Relaxed crystal structures

BaCo2(AsO4)2 (P-1), relaxed in PBE:
{"group": "P-1", "cell": {"a": 4.865, "b": 5.012, "c": 8.707, "alpha": 74.55, "beta": 74.68, "gamma": 61.13}, "sites": [["Ba", "1a", 0, 0, 0], ["Co", "2i", 0.1798, 0.1443, 0.4958], ["As", "2i", 0.4333, 0.4319, 0.7168], ["O", "2i", 0.1389, 0.453, 0.6329], ["O", "2i", 0.2076, 0.8769, 0.3399], ["O", "2i", 0.3537, 0.3612, 0.9206], ["O", "2i", 0.449, 0.7852, 0.6607]]}

CsCoMnO4 (I-4), relaxed in PBE:
{"group": "I-4", "cell": {"a": 5.756, "c": 8.069}, "sites": [["Co", "2a", 0, 0, 0], ["Mn", "2c", 0, 0.5, 0.25], ["Cs", "2d", 0, 0.5, 0.75], ["O", "8g", 0.0577, 0.2611, 0.1265]]}

CoFeSc2O6 (R3), relaxed in PBE:
{"group": "R3", "cell": {"a": 5.15, "c": 13.799}, "sites": [["Fe", "3a", 0, 0, 0], ["Co", "3a", 0, 0, 0.4876], ["Sc", "3a", 0, 0, 0.2818], ["Sc", "3a", 0, 0, 0.7902], ["O", "9b", 0.0533, 0.359, 0.065], ["O", "9b", 0.6578, 0.9552, 0.5615]]}

NiCoGeO4 (Imma), relaxed in PBE:
{"group": "Imma", "cell": {"a": 5.828, "b": 5.953, "c": 8.381}, "sites": [["Ni", "4a", 0, 0, 0], ["Co", "4c", 0.25, 0.25, 0.25], ["Ge", "4e", 0, 0.25, 0.6266], ["O", "8h", 0, 0.0015, 0.7514], ["O", "8i", 0.2476, 0.25, 0.0001]]}
